Relaxed structures: amorphous SiO2/HfO2 with an oxide layer of 75% Ra and 25% Ca

Each slab has the added oxide between SiO2 below and HfO2 above. Learned potentials melted, quenched and relaxed it. DFT then relaxed only its middle, for up to 12 steps.

A slab (Ca2Hf24O104Ra6Si24), relaxed in r2SCAN:
160
Lattice="10.5 0 0 0 10.5 0 0 0 30" pbc="T T F"
O 4.819 0.511 5.391
O 5.513 8.206 5.543
O 2.461 5.691 5.555
O 10.147 10.12 5.631
O 2.208 0.648 5.719
O 3.628 3.132 5.745
O 5.112 5.533 5.732
O 7.657 6.452 5.697
O 1.726 8.403 5.658
O 7.354 10.024 5.659
O 10.402 6.494 5.925
Si 5.764 9.775 5.987
Si 3.611 1.467 6.068
Si 6.106 6.777 6.135
Si 1.202 9.896 6.138
Si 3.704 4.766 6.158
Si 1.471 6.856 6.193
Si 8.765 9.824 6.476
Si 8.962 6.721 6.667
O 8.879 8.307 7.072
O 5.441 9.821 7.594
O 8.666 0.412 7.666
O 3.866 1.414 7.668
O 6.324 6.992 7.741
O 1.096 9.805 7.742
O 8.414 3.063 7.813
O 3.632 4.993 7.778
O 1.766 6.825 7.802
O 8.94 5.704 7.947
Si 5.03 0.634 8.485
O 6.371 1.542 8.535
Si 7.987 1.631 8.462
Si 3.048 6.274 8.623
Si 8.961 4.293 8.743
O 4.09 7.516 8.821
O 0.04 3.918 9.104
Si 5.672 7.433 9.148
O 0.884 1.329 9.249
Si 0.837 10.184 9.285
O 8.889 1.798 9.858
Si 10.431 2.43 9.933
O 4.486 0.603 9.973
O 7.916 4.386 9.984
O 6.027 8.798 10.001
O 10.12 9.504 10.02
O 2.902 5.662 10.12
O 2.195 9.743 10.105
O 6.395 6.404 10.158
O 5.192 4.238 10.75
Ca 8.423 8.488 10.832
Si 3.29 0.075 10.91
Si 6.671 4.96 10.86
Si 3.75 4.872 11.283
O 0.42 2.627 11.457
Si 5.621 9.09 11.622
O 2.639 1.196 11.837
O 2.813 3.709 11.839
O 4.101 9.576 11.891
O 6.758 10.161 11.992
Si 1.81 2.554 12.338
O 7.198 5.067 12.35
O 5.794 7.719 12.402
O 4.072 5.823 12.517
O 8.734 8.801 12.914
Ra 0.596 9.993 13.214
Si 4.868 6.881 13.489
Si 7.739 9.958 13.471
O 8.332 0.924 13.682
O 1.505 2.377 13.87
Si 7.219 5.078 14.036
Ra 5.646 1.638 14.113
O 3.835 7.707 14.321
O 5.945 6.081 14.396
O 6.874 3.617 14.572
O 6.604 9.593 14.569
O 8.574 5.596 14.658
O 9.964 9.525 15.317
Ca 4.505 9.376 15.747
O 2.107 9.799 15.727
Ra 9.271 2.851 15.772
Ra 8.2 7.705 16.258
Si 0.633 9.651 16.416
Ra 2.506 6.475 16.53
Ra 2.516 2.154 16.586
O 5.04 0.861 16.851
O 0.708 4.283 17.037
O 0.364 0.618 17.137
O 5.001 7.918 17.17
O 0.498 8.182 17.171
O 9.482 2.58 18.735
Hf 5.546 1.043 18.776
O 6.758 2.712 18.805
O 4.206 2.818 18.757
O 4.196 5.886 18.82
O 9.49 6.195 18.76
O 6.761 6.02 18.868
O 6.446 9.608 18.898
O 9.345 9.584 18.88
O 1.502 2.499 18.957
Hf 0.238 4.381 18.967
O 1.506 6.199 18.951
Hf 5.502 7.656 19.008
O 1.465 9.637 19.038
Hf 0.123 0.838 19.209
Hf 0.155 7.893 19.247
Hf 5.445 4.348 19.367
O 3.946 0.658 19.992
O 3.92 8 20.207
Hf 2.863 2.6 20.395
Hf 8.134 2.611 20.377
Hf 2.846 6.076 20.417
Hf 8.168 6.112 20.401
Hf 7.948 9.625 20.391
O 9.247 4.363 20.534
Hf 2.742 9.623 20.501
O 9.207 0.867 20.668
O 9.209 7.869 20.699
O 6.688 0.926 20.784
O 1.518 4.345 20.755
O 4.035 4.329 20.809
O 6.702 7.833 20.838
O 1.497 0.89 20.918
O 6.742 4.343 20.909
O 1.472 7.836 20.915
O 2.622 2.608 22.528
O 7.875 2.608 22.546
O 2.618 6.107 22.527
O 7.87 6.112 22.545
O 2.624 9.621 22.529
O 7.879 9.618 22.546
O 0.093 2.608 22.732
O 5.349 2.61 22.738
O 0.09 6.107 22.729
O 5.345 6.112 22.732
O 0.096 9.61 22.734
O 5.35 9.613 22.737
Hf 1.21 0.86 23.014
Hf 6.465 0.861 23.031
Hf 1.206 4.358 23.012
Hf 6.46 4.361 23.028
Hf 1.205 7.859 23.01
Hf 6.46 7.861 23.029
Hf 3.87 2.61 24.119
Hf 9.127 2.606 24.129
Hf 3.868 6.11 24.116
Hf 9.124 6.106 24.128
Hf 3.872 9.613 24.117
Hf 9.129 9.608 24.129
O 2.579 0.865 24.49
O 7.833 0.861 24.508
O 10.276 0.857 24.549
O 2.575 4.361 24.485
O 5.015 4.363 24.546
O 7.829 4.359 24.502
O 10.272 4.357 24.547
O 2.576 7.862 24.48
O 5.015 7.861 24.547
O 7.83 7.861 24.502
O 10.272 7.854 24.544
O 5.019 0.86 24.551

A slab (Ca2Hf24O104Ra6Si24), relaxed in r2SCAN:
160
Lattice="10.5 0 0 0 10.5 0 0 0 30" pbc="T T F"
O 3.032 5.545 5.433
O 3.666 2.724 5.51
O 1.016 7.548 5.467
O 8.821 7.913 5.734
O 10.329 9.98 5.658
O 4.324 0.111 5.894
O 6.169 8.656 5.858
O 1.853 0.997 6.041
O 6.963 6.157 6.098
Si 2.386 6.914 6.115
O 3.54 8.05 6.095
Si 10.304 8.427 6.136
O 9.912 2.078 6.154
Si 3.625 4.202 6.199
Si 3.38 1.358 6.361
Si 7.364 7.682 6.401
Si 4.714 9.126 6.439
Si 0.332 0.782 6.476
O 7.902 3.769 6.586
O 5.187 4.408 6.566
O 10.488 4.592 6.878
Si 6.7 4.818 6.944
Si 9.413 3.357 7.021
O 2.556 3.998 7.423
O 1.871 6.428 7.598
Si 1.29 4.928 7.834
O 10.494 8.426 7.766
O 3.558 1.579 7.968
O 7.48 7.823 8.001
O 4.841 9.188 8.04
O 0.295 0.471 8.08
O 9.469 2.91 8.582
O 6.757 5.049 8.555
Si 10.331 9.633 8.855
O 4.723 3.605 9.182
O 0.805 4.721 9.349
Si 4.151 2.089 9.357
O 8.821 9.601 9.365
Si 7.655 8.476 9.464
O 5.244 0.931 9.639
Si 4.982 9.822 9.568
Si 6.1 4.199 9.793
Si 10.183 3.631 9.938
Ca 2.482 7.691 10.092
O 6.383 9.21 10.062
O 0.864 9.428 10.058
O 2.987 2.123 10.428
O 6.895 2.996 10.541
O 3.795 9.318 10.464
O 7.929 7.331 10.575
O 0.478 2.561 10.834
O 5.687 5.359 10.793
O 9.293 4.516 10.965
Si 1.878 2.14 11.58
O 3.304 6.423 11.638
Si 0.839 9.754 11.699
Si 4.739 5.842 12.004
O 1.606 0.618 12.062
O 7.895 0.909 12.055
Si 7.024 2.288 12.053
Si 7.337 7.319 12.1
O 9.819 9.769 12.122
O 1.568 8.459 12.232
O 5.759 7.072 12.498
Si 8.89 4.636 12.588
O 5.611 1.883 12.685
O 2.391 3.121 12.73
O 8.159 6.108 12.791
O 7.589 8.756 12.806
O 7.875 3.421 12.874
Si 8.485 10.172 12.951
O 4.584 4.653 13.071
Ca 0.981 6.579 13.189
O 10.141 4.738 13.564
Ra 3.861 8.859 13.578
Si 3.234 4.058 13.798
O 2.305 5.251 14.284
O 3.205 0.731 14.522
O 8.706 10.369 14.495
Hf 5.118 1.423 14.607
O 3.809 3.198 15.057
O 5.687 10.065 15.191
O 6.541 2.591 15.331
O 0.237 7.066 15.253
O 0.933 2.891 15.466
Ra 7.859 7.903 15.646
Hf 0.536 4.888 15.676
O 2.876 7.836 15.924
Hf 2.331 1.67 16.108
O 5.308 5.67 16.215
Ra 8.946 1.834 16.502
Hf 1.014 8.456 16.617
O 1.332 10.45 16.562
Hf 5.56 3.678 16.704
O 4.515 1.505 16.799
O 9.522 4.689 16.782
O 2.036 5.338 17.051
Hf 3.784 6.534 17.156
Hf 5.39 10.134 17.254
O 9.588 8.421 17.594
O 4.979 8.17 17.724
O 7.262 10.047 17.758
O 1.931 2.519 18.041
O 6.975 3.416 17.95
O 4.281 4.271 18.219
O 1.707 8.142 18.408
Hf 2.267 4.288 18.849
O 4.747 10.301 19.143
O 9.454 0.569 19.205
Ra 8.557 5.335 19.183
Hf 8.838 9.307 19.237
O 3.359 6.299 19.321
Ra 1.84 0.366 19.598
O 6.027 6.527 19.625
O 0.786 5.454 19.65
Hf 5.102 8.358 19.813
Ra 6.75 1.341 20.105
Hf 5.064 4.877 20.084
Hf 1.599 7.244 20.161
O 10.387 8.504 20.447
O 6.97 8.999 20.416
O 3.317 3.793 20.572
O 6.67 3.873 20.614
O 3.234 8.569 20.643
O 1.56 5.119 22.219
O 5.069 5.118 22.215
O 8.565 5.117 22.218
O 1.563 10.371 22.218
O 5.071 10.373 22.213
O 8.574 10.367 22.222
O 1.564 2.594 22.407
O 5.067 2.597 22.408
O 8.565 2.59 22.407
O 1.568 7.846 22.41
O 5.072 7.848 22.398
O 8.574 7.843 22.41
Hf 3.315 3.714 22.7
Hf 6.818 3.715 22.702
Hf 10.313 3.713 22.7
Hf 3.321 8.966 22.696
Hf 6.825 8.966 22.697
Hf 10.321 8.966 22.707
Hf 1.566 1.13 23.799
Hf 5.068 1.131 23.797
Hf 8.566 1.129 23.803
Hf 1.565 6.38 23.799
Hf 5.068 6.383 23.792
Hf 8.567 6.378 23.8
O 3.315 2.283 24.227
O 6.816 2.283 24.232
O 10.315 2.281 24.228
O 3.316 5.094 24.164
O 6.818 5.092 24.171
O 10.315 5.089 24.171
O 3.321 7.533 24.221
O 6.816 7.534 24.222
O 10.318 7.531 24.235
O 3.322 10.342 24.164
O 6.819 10.342 24.166
O 10.321 10.341 24.179

A slab (Ca2Hf24O104Ra6Si24), relaxed in r2SCAN:
160
Lattice="10.5 0 0 0 10.5 0 0 0 30" pbc="T T F"
O 9.397 2.346 5.392
O 0.727 4.237 5.425
O 8.346 4.826 5.399
Si 9.644 3.925 5.793
O 1.41 1.772 5.861
O 10.32 10.194 5.883
O 6.551 6.678 6.005
O 3.377 3.662 6.069
Si 10.37 1.303 6.178
Si 1.814 3.294 6.272
O 2.364 9.515 6.386
Si 7.235 5.285 6.515
O 4.699 8.564 6.611
O 6.019 4.172 6.66
Si 0.819 9.331 6.837
O 4.219 6.012 6.93
Si 5.361 7.169 6.997
Si 4.443 4.417 7.053
O 0.429 7.787 7.166
O 9.6 4.135 7.38
Si 3.451 9.07 7.515
O 9.992 1.498 7.759
O 1.483 3.366 7.87
O 7.773 5.666 8.025
O 0.869 9.965 8.337
O 2.749 7.837 8.352
Si 0.24 4.218 8.499
Si 1.226 7.245 8.514
O 5.928 7.349 8.525
O 4.053 10.207 8.518
O 4.112 3.984 8.578
O 0.948 5.666 8.61
Si 10.428 0.563 9.012
Si 7.38 6.859 9.039
O 8.315 8.199 9.049
O 6.635 10.253 9.15
Si 5.104 10.445 9.668
O 9.192 0.007 9.833
O 9.938 3.768 9.788
Si 7.921 9.556 9.851
O 0.82 1.469 10.014
O 0.794 7.703 10.031
O 4.767 1.436 10.12
Si 3.995 4.211 10.199
O 7.434 6.388 10.581
O 2.866 3.039 10.658
O 3.711 5.646 10.737
O 5.403 3.673 10.998
O 4.979 9.567 11.06
Si 1.651 2.159 11.197
Si 9.611 3.615 11.347
O 7.525 9.296 11.428
Si 5.281 2.14 11.485
Si 0.705 7.578 11.634
O 0.768 3.505 11.89
O 9.231 5.084 11.902
Si 8.384 6.458 11.909
O 6.465 1.121 11.969
O 8.768 2.512 11.994
O 9.592 7.588 11.985
Si 6.189 10.016 12.093
O 1.358 6.213 12.324
O 1.7 1.066 12.367
O 1.37 8.858 12.366
O 4.339 2.09 12.817
Si 1.329 4.71 13.009
Ra 4.692 6.64 13.03
O 7.509 6.659 13.213
Si 1.054 10.261 13.252
O 2.832 4.216 13.388
O 5.971 9.502 13.572
O 10.004 10.337 13.601
Ca 8.341 8.879 13.807
Si 4.041 3.215 13.985
Ra 7.985 3.858 14.237
O 5.263 4.197 14.287
O 0.379 4.612 14.253
O 1.942 10.295 14.578
Ca 4.102 10.371 14.864
O 3.634 2.336 15.267
O 3.363 8.008 15.569
Ra 1.015 2.186 15.832
Ra 0.688 7.004 15.758
O 8.639 8.334 15.952
O 5.796 6.677 16.235
O 8.961 5.505 16.338
O 8.718 2.761 16.475
O 5.177 9.832 16.803
Hf 7.651 6.88 16.885
Hf 4.471 7.885 17.095
Ra 5.014 3.829 17.25
O 0.787 4.534 17.21
Ra 8.664 0.072 17.617
Hf 9.264 4.041 17.796
O 7.321 5.162 18.203
O 6.503 1.734 18.27
O 10.349 2.025 18.368
O 3.29 6.69 18.354
O 3.674 1.505 18.536
O 0.372 7.032 18.518
Hf 5.141 0.203 18.62
O 7.176 7.823 18.555
Hf 1.584 5.328 18.85
O 4.525 8.85 19.134
O 3.097 4.093 19.235
O 8.316 3.537 19.843
O 0.152 4.344 19.773
O 6.855 10.252 19.761
O 9.237 9.088 20.074
Hf 7.005 1.964 20.229
O 5.662 3.66 20.222
Hf 7.011 5.162 20.151
O 1.964 8.9 20.22
Hf 10.421 2.446 20.267
Hf 3.556 2.507 20.271
Hf 3.505 7.595 20.252
Hf 0.307 7.911 20.28
Hf 7.429 8.446 20.379
O 5.458 6.586 20.739
O 5.115 1.182 20.779
O 8.842 1.248 20.83
O 1.765 1.679 20.758
O 1.822 6.373 20.773
O 8.518 6.5 20.791
O 0.035 2.503 22.429
O 3.541 2.499 22.427
O 7.041 2.501 22.428
O 0.033 7.755 22.441
O 3.54 7.751 22.439
O 7.041 7.753 22.44
O 0.043 5.228 22.635
O 3.543 5.226 22.631
O 7.044 5.226 22.632
O 0.041 10.475 22.628
O 3.542 10.473 22.625
O 7.043 10.473 22.628
Hf 1.792 1.089 22.91
Hf 5.294 1.088 22.91
Hf 8.791 1.091 22.913
Hf 1.792 6.341 22.924
Hf 5.294 6.34 22.924
Hf 8.792 6.344 22.927
Hf 0.043 3.752 24.016
Hf 3.543 3.751 24.013
Hf 7.043 3.75 24.015
Hf 0.041 9.008 24.023
Hf 3.542 9.006 24.019
Hf 7.042 9.006 24.022
O 1.791 2.458 24.381
O 5.292 2.457 24.382
O 8.791 2.458 24.388
O 1.796 4.898 24.447
O 5.293 4.897 24.446
O 8.794 4.899 24.448
O 1.789 7.712 24.394
O 5.291 7.711 24.396
O 8.789 7.712 24.402
O 1.793 10.153 24.441
O 5.291 10.153 24.442
O 8.792 10.155 24.444

A slab (Ca2Hf24O104Ra6Si24), relaxed in r2SCAN:
160
Lattice="10.5 0 0 0 10.5 0 0 0 30" pbc="T T F"
O 9.19 0.723 5.342
O 6.332 1.3 5.321
O 3.861 0.31 5.485
O 1.359 10.039 5.568
O 3.289 8.157 5.748
O 3.444 5.372 5.901
Si 7.74 1.018 6.096
Si 2.856 9.693 6.13
Si 10.483 0.13 6.213
Si 4.929 1.329 6.175
O 4.402 2.863 6.255
Si 3.821 6.833 6.527
O 5.456 6.79 6.544
O 7.414 4.981 6.814
O 1.947 3.514 6.9
Si 3.469 4.04 6.85
O 8.003 7.577 6.91
O 7.447 10.14 6.877
O 9.841 3.925 7.048
O 0.426 1.409 7.083
O 7.867 2.301 7.082
O 9.927 9.384 7.086
Si 6.879 6.454 7.239
Si 0.567 2.962 7.474
Si 8.284 3.799 7.51
Si 8.409 9.022 7.515
O 5.157 0.792 7.709
O 3.045 9.826 7.761
O 3.082 6.84 8.005
O 3.98 4.497 8.355
O 5.314 8.679 8.529
Si 4.472 10.071 8.534
O 6.716 6.516 8.858
O 0.556 2.949 9.092
O 8.104 3.951 9.102
O 8.279 9.181 9.107
Si 3.476 5.828 9.174
Si 5.798 7.561 9.666
O 0.108 0.066 9.85
Si 0.779 1.637 10.083
O 2.163 5.636 10.104
O 4.517 6.649 10.121
O 4.293 10.382 10.099
O 2.384 1.573 10.188
Si 9.153 9.847 10.319
Si 7.697 4.293 10.673
O 6.671 7.995 10.943
O 8.225 5.81 11.007
O 8.432 0.548 11.123
O 6.089 4.135 11.067
Si 3.508 0.856 11.158
O 9.321 8.467 11.226
O 0.118 2.042 11.481
O 8.342 3.172 11.645
Si 8.049 7.338 11.632
O 4.602 1.935 11.726
O 3.52 4.21 11.737
Si 2.401 5.343 11.68
Ca 1.612 8.691 11.897
Si 9.08 1.784 12.06
Si 4.952 3.492 12.063
O 2.729 0.037 12.274
O 1.031 5.038 12.509
O 2.735 6.69 12.573
O 7.914 7.304 13.187
O 0.56 7.652 13.507
O 9.264 1.365 13.556
O 5.232 3.785 13.628
Si 1.375 6.298 13.646
Ra 1.494 2.547 13.992
Ca 6.635 5.933 14.527
Ra 9.146 9.316 14.602
O 1.659 5.621 15.026
Si 5.054 3.437 15.323
O 3.616 2.778 15.662
O 6.349 2.612 15.754
O 8.055 4.851 15.79
O 5.88 7.482 15.794
O 5.213 4.839 16.11
O 0.981 2.168 16.317
O 7.662 9.579 16.628
O 0.421 9.274 16.718
Ra 5.185 0.501 16.829
Ra 10.077 5.85 17
Ra 3.454 6.757 17.011
Hf 7.023 4.208 17.341
Ra 9.335 1.078 17.458
Hf 6.779 8.032 17.458
Hf 2.227 2.798 17.638
O 1.385 4.502 18.235
O 7.301 6.136 18.249
O 5.171 8.743 18.226
Si 1.054 9.069 18.184
O 2.679 9.172 18.285
O 3.516 1.531 18.428
O 6.348 2.631 18.502
O 8.648 3.671 18.467
O 0.765 7.52 18.657
O 0.844 2.154 19.085
O 7.731 8.488 19.311
O 0.359 10.023 19.333
O 3.923 3.852 19.589
O 4.002 6.87 19.551
O 8.119 0.869 19.876
Hf 3.947 8.931 19.934
Hf 7.61 2.762 20.093
Hf 0.578 4.022 20.121
O 9.668 5.62 20.142
O 5.383 0.048 20.207
Hf 4.14 1.896 20.321
Hf 7.729 6.64 20.366
O 2.825 0.186 20.619
Hf 0.655 7.09 20.629
Hf 1.037 0.892 20.66
O 6.267 5.321 20.658
Hf 4.207 5.394 20.736
Hf 7.186 9.808 20.683
O 1.861 5.414 20.776
O 9.548 2.896 21.047
O 2.186 2.653 21.101
O 5.867 2.655 21.138
O 5.99 8.128 21.114
O 2.31 8.164 21.095
O 9.327 7.998 21.16
O 0.619 1.43 22.708
O 4.115 1.431 22.71
O 7.617 1.431 22.709
O 0.619 6.681 22.713
O 4.116 6.68 22.714
O 7.614 6.682 22.713
O 0.616 3.952 22.901
O 4.117 3.953 22.906
O 7.617 3.953 22.904
O 0.616 9.202 22.904
O 4.119 9.205 22.903
O 7.615 9.202 22.907
Hf 2.366 2.835 23.194
Hf 5.866 2.835 23.194
Hf 9.366 2.834 23.194
Hf 2.367 8.085 23.197
Hf 5.865 8.084 23.2
Hf 9.366 8.085 23.198
Hf 0.617 0.169 24.29
Hf 4.118 0.169 24.291
Hf 7.617 0.168 24.293
Hf 0.617 5.418 24.292
Hf 4.116 5.419 24.295
Hf 7.616 5.419 24.293
O 2.365 1.459 24.666
O 5.867 1.453 24.661
O 9.366 1.454 24.663
O 2.364 4.267 24.721
O 5.867 4.263 24.723
O 9.367 4.265 24.721
O 2.366 6.709 24.669
O 5.863 6.704 24.669
O 9.367 6.705 24.667
O 2.368 9.519 24.72
O 5.866 9.513 24.728
O 9.367 9.515 24.724

A slab (Ca2Hf24O104Ra6Si24), relaxed in r2SCAN:
160
Lattice="10.5 0 0 0 10.5 0 0 0 30" pbc="T T F"
O 3.067 4.83 5.361
O 4.667 7.1 5.429
O 5.625 4.54 5.481
O 2.52 8.545 5.556
O 5.421 1.825 5.742
O 1.335 2.779 5.771
O 0.708 10.421 5.813
Si 4.436 5.567 5.875
O 0.04 7.7 5.891
O 4.965 9.688 5.874
O 9.241 5.176 6.001
O 7.597 3.036 6.24
Si 4.02 8.399 6.165
O 3.071 0.876 6.262
Si 5.995 3.208 6.346
Si 1.106 8.886 6.274
Si 1.522 1.25 6.376
Si 2.011 4.146 6.403
Si 4.64 0.647 6.507
Si 10.241 6.297 6.669
O 1.077 5.396 6.857
Si 8.636 4.002 6.971
O 4.352 5.691 7.496
O 9.753 3.099 7.712
O 2.792 3.655 7.756
O 3.855 8.33 7.795
O 1.115 1.322 7.921
O 5.402 3.393 7.87
O 1.316 8.785 7.9
O 5.012 0.699 8.092
O 7.817 4.798 8.127
O 9.558 6.74 8.088
Si 4.153 4.334 8.355
Si 10.461 2.067 8.73
Si 2.661 8.774 8.817
Si 8.626 5.834 9.057
O 9.306 1.207 9.388
Si 4.926 10.403 9.538
O 7.454 6.869 9.577
O 8.333 9.37 9.576
O 3.33 10.027 9.594
O 0.704 2.98 9.855
O 3.968 4.724 9.88
O 5.821 9.031 9.925
O 2.177 7.848 10.08
Si 7.307 8.341 10.231
O 0.284 9.771 10.21
O 9.22 5.054 10.337
Si 9.28 10.429 10.386
O 5.158 0.902 10.794
Si 1.021 8.592 10.977
Si 1.054 2.952 11.412
O 10.474 7.431 11.409
Si 3.779 4.585 11.483
O 2.435 3.693 11.776
O 7.826 8.033 11.811
O 8.847 0.199 11.861
O 1.123 1.429 11.886
O 5.086 3.726 11.886
Si 9.023 4.524 11.854
O 7.734 3.578 12.079
O 1.89 9.342 12.158
O 10.395 3.755 12.269
Si 4.995 0.642 12.411
O 3.643 5.893 12.36
Si 9.221 7.422 12.471
Ca 3.861 8.047 12.642
Si 1.895 0.387 12.841
Si 6.303 3.319 12.826
O 8.892 5.836 12.841
O 3.449 0.905 12.887
O 5.396 9.685 12.896
O 6.01 1.733 13.165
O 9.807 8.185 13.741
Ra 7.861 10.058 14.132
O 1.176 0.214 14.23
O 6.299 4.132 14.214
O 2.693 7.951 14.498
Ra 1.756 5.21 14.638
Hf 0.939 8.742 15.051
O 7.133 7.468 15.25
Hf 7.117 5.588 15.367
O 0.708 7.095 16.105
O 9.705 9.733 16.113
O 8.736 4.867 16.25
O 2.737 3.621 16.615
Ra 5.131 2.504 16.747
O 1.858 9.839 16.664
O 5.861 5.402 16.859
Ra 4.074 8.391 16.904
O 0.138 2.462 17.065
Hf 0.33 0.322 17.269
O 7.741 2.175 17.5
Hf 9.029 3.552 17.728
Ra 9.331 7.34 17.669
O 4.881 0.131 18.123
Hf 1.772 3.211 18.206
O 0.38 4.742 18.578
Hf 5.885 5.761 18.843
O 10.244 9.617 18.783
O 7.782 4.911 18.93
O 1.136 1.319 19.021
O 4.04 5.043 18.991
O 5.692 7.63 19.05
O 3.598 2.378 19.223
Ra 7.502 0.229 19.505
O 2.815 9.085 19.713
Hf 3.893 0.388 19.784
O 9.186 2.732 20.035
O 0.514 7.38 20.133
O 5.961 2.998 20.348
O 1.734 3.502 20.406
Hf 0.862 9.301 20.395
Hf 0.69 5.438 20.475
Hf 4.056 3.901 20.578
Hf 7.679 3.936 20.704
Hf 0.493 1.894 20.831
Ca 4.217 7.67 20.893
O 5.393 0.1 20.998
O 5.807 5.43 21.029
O 9.801 0.235 21.12
O 2.111 0.516 21.192
O 9.325 5.268 21.191
O 2.603 5.684 21.198
O 4.107 4.049 22.776
O 7.607 4.05 22.774
O 0.61 4.051 22.774
O 0.609 9.301 22.773
O 4.107 9.299 22.774
O 7.609 9.3 22.771
O 0.61 1.328 22.967
O 4.109 1.327 22.968
O 7.608 1.327 22.967
O 0.61 6.577 22.968
O 4.109 6.576 22.971
O 7.61 6.576 22.967
Hf 2.358 0.214 23.258
Hf 5.858 0.214 23.256
Hf 9.359 0.214 23.256
Hf 2.358 5.463 23.26
Hf 5.859 5.463 23.259
Hf 9.359 5.463 23.258
Hf 0.61 2.799 24.357
Hf 4.109 2.799 24.358
Hf 7.609 2.799 24.358
Hf 4.11 8.049 24.358
Hf 7.61 8.049 24.355
Hf 0.609 8.05 24.358
O 2.356 4.094 24.734
O 5.858 4.095 24.733
O 9.359 4.093 24.73
O 2.357 9.344 24.731
O 5.86 9.345 24.73
O 9.357 9.343 24.728
O 2.36 1.652 24.782
O 5.859 1.653 24.782
O 9.358 1.652 24.781
O 2.359 6.903 24.783
O 5.86 6.904 24.781
O 9.359 6.902 24.782

A slab (Ca2Hf24O104Ra6Si24), relaxed in r2SCAN:
160
Lattice="10.5 0 0 0 10.5 0 0 0 30" pbc="T T F"
O 4.816 9.271 5.394
O 5.303 1.534 5.52
O 2.946 6.941 5.617
O 7.318 10.379 5.605
O 1.127 8.597 5.708
O 5.71 4.229 5.821
Si 5.718 0.02 5.968
O 1.994 0.681 6.037
O 5.503 6.865 6.102
Si 4.252 7.87 6.11
O 0.053 6.23 6.184
O 7.854 5.862 6.32
Si 1.434 7.113 6.303
O 9.991 10.393 6.311
Si 5.011 2.874 6.402
O 3.381 3.003 6.368
O 0.699 2.908 6.477
Si 1.025 9.971 6.536
Si 8.499 0.38 6.617
O 8.59 2.023 6.595
Si 6.28 5.552 6.608
Si 2.096 2.129 6.793
Si 9.253 5.872 7.152
Si 9.8 2.844 7.324
O 5.594 0.103 7.591
O 3.852 8.416 7.577
O 9.397 4.352 7.691
O 5.571 2.79 7.947
O 1.685 7.072 7.922
O 1.512 9.627 8.066
O 8.112 10.235 8.06
O 6.005 5.307 8.209
O 2.183 1.842 8.398
O 9.069 6.907 8.415
Si 2.499 8.381 8.458
O 10.091 1.973 8.661
Si 6.66 10.375 8.773
Si 5.738 3.947 9.085
O 6.586 8.702 9.129
Si 1.03 1.903 9.543
Si 7.93 7.713 9.465
O 7.04 3.458 9.947
O 4.495 4.418 10.004
O 6.794 0.804 10.075
O 2.586 8.024 10.061
O 8.746 8.849 10.291
O 0.765 3.277 10.402
O 7.434 6.495 10.355
O 4.16 10.238 10.647
O 1.635 0.903 10.662
Ca 8.879 4.889 10.816
Si 6.716 2.145 10.952
O 5.151 2.402 11.335
O 0.218 7.817 11.362
Si 2.932 0.229 11.486
Si 4.403 3.848 11.523
Si 1.793 8.043 11.505
Si 9.414 8.765 11.767
Ra 5.489 8.257 11.943
Si 1.231 3.501 11.955
O 2.873 3.769 11.968
O 7.646 2.431 12.213
O 0.565 4.98 12.211
O 2.194 9.427 12.224
O 9.712 10.078 12.531
O 5.226 4.694 12.63
O 2.231 6.914 12.617
O 8.374 7.784 12.626
O 3.324 1.097 12.84
O 8.196 5.123 12.966
O 0.925 2.526 13.13
Si 1.144 5.958 13.425
Hf 6.691 3.672 13.584
Si 8.609 6.556 13.664
O 10.247 6.609 13.989
O 5.157 9.908 13.971
Si 4.439 0.812 14.082
O 5.395 2.181 14.098
Ca 2.815 3.1 14.371
Ra 0.688 0.102 14.601
O 1.851 5.19 14.645
O 7.789 6.729 15.001
O 3.486 1.009 15.406
O 7.084 4.162 15.406
O 0.779 2.33 16.004
O 4.511 6.376 16.093
Ra 9.933 4.625 16.231
O 3.567 3.603 16.445
Hf 6.414 6.035 16.433
O 1.564 7.143 16.665
Ra 4.398 9.158 16.83
Hf 2.806 5.593 16.861
Ra 5.949 2.378 17.191
Hf 2.234 2.196 17.278
O 6.779 7.668 17.343
O 1.916 0.213 17.687
O 1.576 4.154 17.866
O 6.358 4.954 18.085
O 9.577 9.186 18.078
O 9.863 6.334 18.183
O 6.431 10.093 18.249
Hf 0.657 7.978 18.303
O 2.607 8.622 18.811
Hf 7.786 8.693 18.775
O 4.343 1.181 18.927
O 2.948 5.963 18.858
O 1.99 2.232 19.413
O 7.048 2.027 19.493
Hf 2.581 0.198 19.695
Hf 2.44 4.171 19.801
Ra 9.614 1.597 19.876
O 7.827 7.031 19.945
Hf 6.012 0.543 20
Hf 6.198 5.562 20.027
O 5 7.142 19.98
Hf 9.578 5.951 20.132
O 0.789 7.217 20.166
Hf 3.139 7.532 20.341
O 4.393 4.408 20.52
O 7.703 9.831 20.494
O 0.94 9.995 20.534
O 0.655 4.484 20.563
O 8.017 4.588 20.551
O 4.141 9.582 20.599
O 2.609 0.598 22.187
O 6.105 0.595 22.188
O 9.609 0.594 22.193
O 2.611 5.848 22.195
O 6.107 5.844 22.198
O 9.606 5.844 22.197
O 2.604 3.321 22.389
O 6.105 3.32 22.389
O 9.61 3.317 22.388
O 2.605 8.573 22.392
O 6.108 8.567 22.387
O 9.606 8.568 22.384
Hf 0.857 4.433 22.682
Hf 4.355 4.435 22.682
Hf 7.859 4.434 22.68
Hf 0.855 9.684 22.674
Hf 4.358 9.682 22.675
Hf 7.856 9.683 22.674
Hf 2.606 1.845 23.774
Hf 6.105 1.847 23.772
Hf 9.607 1.848 23.775
Hf 2.606 7.098 23.779
Hf 6.107 7.096 23.779
Hf 9.607 7.1 23.776
O 0.864 0.552 24.147
O 4.358 0.552 24.146
O 7.849 0.555 24.144
O 0.855 2.992 24.207
O 4.352 2.992 24.203
O 7.858 2.994 24.2
O 0.863 5.805 24.151
O 4.357 5.801 24.157
O 7.858 5.804 24.153
O 0.852 8.245 24.201
O 4.358 8.242 24.2
O 7.857 8.246 24.2
